Relaxed surfaces of CsNb2Ir17 (P-3m1)

Miller indices refer to the conventional cell with roughly a = 5.4 Å, c = 15.1 Å. A slab's termination, or an adsorbate's site, needn't be the most stable one. Unless it was free, the lattice is the bulk crystal's, which may come from another functional.

A (20-21) slab (5 Cs, 85 Ir and 10 Nb atoms), relaxed in r2SCAN with the first 51 atoms held:
100
Lattice="5.3918 0 0 2.6959 31.3985 0 0 0 30.1086" pbc="T T F"
Ir 1.328 11.469 12.683
Ir 4.064 11.469 12.683
Ir 2.696 27.097 12.685
Ir 5.392 27.163 12.718
Ir 5.392 6.982 12.808
Ir 4.044 22.681 12.808
Ir 6.74 22.681 12.808
Ir 1.328 2.495 12.932
Ir 4.064 2.495 12.932
Ir 2.696 18.199 12.897
Ir 5.392 18.264 12.93
Ir 1.357 9.052 13.901
Ir 4.035 9.052 13.901
Ir 2.696 24.749 13.916
Nb 5.392 24.771 13.909
Nb 5.392 4.544 14.015
Ir 2.696 4.566 14.008
Cs 2.696 14.658 13.962
Ir 4.035 20.263 14.023
Ir 6.749 20.263 14.023
Ir 2.696 11.116 15.027
Ir 5.392 11.051 14.994
Ir 4.064 26.821 14.992
Ir 6.719 26.821 14.992
Ir 1.348 6.634 15.116
Ir 4.044 6.634 15.116
Ir 5.392 22.334 15.116
Ir 2.696 2.218 15.239
Ir 5.392 2.153 15.206
Ir 4.064 17.847 15.24
Ir 6.719 17.847 15.24
Nb 2.696 8.725 16.218
Ir 5.392 8.703 16.225
Ir 4.035 24.404 16.21
Ir 6.749 24.404 16.21
Ir 1.339 4.217 16.332
Ir 4.053 4.217 16.332
Ir 2.696 19.918 16.317
Nb 5.392 19.896 16.324
Cs 2.696 30.01 16.271
Ir 1.368 10.774 17.301
Ir 4.024 10.774 17.301
Ir 5.392 26.403 17.302
Ir 2.696 26.468 17.336
Ir 2.696 6.287 17.425
Ir 4.044 21.986 17.425
Ir 6.74 21.986 17.425
Ir 1.368 1.8 17.549
Ir 4.024 1.8 17.549
Ir 5.392 17.505 17.514
Ir 2.696 17.57 17.548
Ir 2.696 7.79 8.364
Ir 1.358 3.203 8.462
Ir 4.034 3.203 8.462
Ir 2.696 19.44 8.963
Ir 5.392 19.356 9.001
Cs 5.392 15.072 9.239
Nb 2.696 5.263 9.256
Ir 1.285 9.749 9.318
Ir 4.107 9.749 9.318
Ir 5.392 5.173 9.398
Ir 4.095 21.542 9.484
Ir 6.689 21.542 9.484
Ir 5.392 11.752 10.434
Ir 1.32 7.307 10.473
Ir 4.072 7.307 10.473
Ir 2.696 11.649 10.457
Ir 2.696 2.852 10.643
Ir 5.392 2.919 10.689
Ir 4.021 18.096 10.715
Ir 6.763 18.096 10.715
Ir 2.696 23.27 10.687
Nb 2.696 20.409 11.461
Ir 2.696 9.299 11.643
Nb 5.392 9.409 11.577
Ir 5.392 20.735 11.584
Ir 4.118 25.167 11.612
Ir 6.665 25.167 11.612
Cs 5.392 30.631 11.57
Ir 1.381 4.971 11.711
Ir 4.011 4.971 11.711
Ir 1.314 8.3 18.503
Ir 4.077 8.3 18.503
Ir 4.059 19.505 18.542
Ir 6.725 19.505 18.542
Nb 2.696 24.088 18.539
Ir 5.392 24.097 18.495
Nb 2.696 3.794 18.627
Ir 5.392 3.931 18.602
Cs 5.392 14.048 18.667
Ir 4.039 26.044 19.514
Ir 6.745 26.044 19.514
Ir 1.302 5.938 19.619
Ir 4.09 5.938 19.619
Ir 2.696 10.344 19.552
Ir 5.392 10.384 19.602
Ir 2.696 8.028 20.798
Nb 5.392 8.034 20.856
Ir 1.345 10.005 21.775
Ir 4.047 10.005 21.775
